Relaxed surfaces of CuHgSiS2P (P21)

Miller indices refer to the conventional cell with roughly a = 7.8 Å, b = 6.4 Å, c = 10.0 Å, beta = 101.1°. A slab's termination, or an adsorbate's site, needn't be the most stable one. Unless it was free, the lattice is the bulk crystal's, which may come from another functional.

A (001) slab (8 Cu, 8 Hg, 8 P, 16 S and 8 Si atoms), relaxed in r2SCAN:
48
Lattice="6.3476 0 0 0 7.7496 0 0 0 31.6474" pbc="T T F"
S 4.047 5.808 7.011
S 4.035 1.473 7.177
S 1.068 7.461 7.71
Cu 6.151 5.61 7.772
Cu 6.163 1.536 7.877
Si 3.206 7.463 8.062
Hg 3.264 3.69 8.276
S 0.616 3.583 8.421
Hg 6.322 7.614 10.245
P 3.828 7.486 10.263
Si 0.099 3.755 10.507
P 4.202 3.854 10.603
P 1.03 5.597 11.336
Si 3.28 5.675 11.469
Hg 3.147 1.786 11.572
P 0.66 1.907 11.648
Hg 6.313 5.787 13.581
S 3.729 5.859 13.567
Si 6.307 1.952 13.814
S 4.174 1.94 14.012
Cu 3.095 0.023 14.717
Cu 3.126 3.897 14.665
S 0.798 0.214 14.779
S 0.823 3.627 14.841
S 3.997 4.122 16.807
S 3.971 7.535 16.868
Cu 6.269 7.726 16.93
Cu 6.3 3.852 16.983
S 1 5.809 17.636
Si 3.133 5.798 17.834
S 0.555 1.891 18.08
Hg 3.139 1.963 18.067
P 3.834 5.843 20
Hg 6.321 5.963 20.076
Si 0.106 2.074 20.179
P 4.204 2.153 20.312
P 1.028 3.896 21.044
Si 3.273 3.994 21.141
Hg 3.149 0.135 21.402
P 0.654 0.264 21.385
S 3.79 4.167 23.226
Hg 0.09 4.059 23.371
Si 0.032 0.286 23.585
Cu 2.989 6.213 23.771
S 4.242 0.289 23.938
Cu 2.977 2.139 23.875
S 0.861 6.277 24.47
S 0.873 1.942 24.637

A (101) slab (8 Cu, 8 Hg, 8 P, 16 S and 8 Si atoms), relaxed in r2SCAN:
48
Lattice="6.3476 0 0 0 13.5475 0 0 0 24.9613" pbc="T T F"
S 0.516 2.388 7.033
Hg 2.911 2.806 7.549
S 4.126 4.991 7.813
P 0.525 12.37 7.945
Cu 6.226 4.238 8.199
Hg 2.882 12.486 8.534
Si 0.129 0.945 8.606
P 4.216 1.044 8.785
S 0.818 9.081 9.018
S 1.095 5.551 9.554
Si 3.227 5.35 9.727
Cu 2.918 8.93 9.681
Si 0.048 10.941 9.659
S 4.233 10.761 9.828
S 4.109 7.192 10.374
Cu 0.063 7.442 10.42
P 1.054 1.669 10.521
Si 3.306 1.661 10.744
Hg 0.016 3.826 11.323
P 3.868 3.782 11.254
S 0.866 11.378 11.62
Cu 3.161 11.668 11.67
Hg 0.003 0.182 12.225
S 3.772 0.279 12.317
S 0.598 7.873 12.644
Hg 3.177 7.97 12.736
Cu 6.335 10.031 13.292
S 4.04 10.321 13.341
Hg 3.19 4.326 13.639
P 0.694 4.37 13.707
Si 0.133 6.491 14.218
P 4.227 6.483 14.44
Cu 3.237 0.71 14.541
S 0.935 0.959 14.588
S 1.059 10.938 15.133
Si 0.053 2.801 15.235
Si 3.221 10.758 15.303
Cu 6.092 12.769 15.28
S 4.269 2.601 15.407
S 3.992 12.618 15.943
P 1.042 7.108 16.176
Si 3.303 7.207 16.356
Hg 6.055 9.213 16.427
Cu 3.053 3.914 16.762
P 3.699 9.329 17.016
S 0.952 3.161 17.148
Hg 6.085 5.346 17.412
S 3.69 5.763 17.928
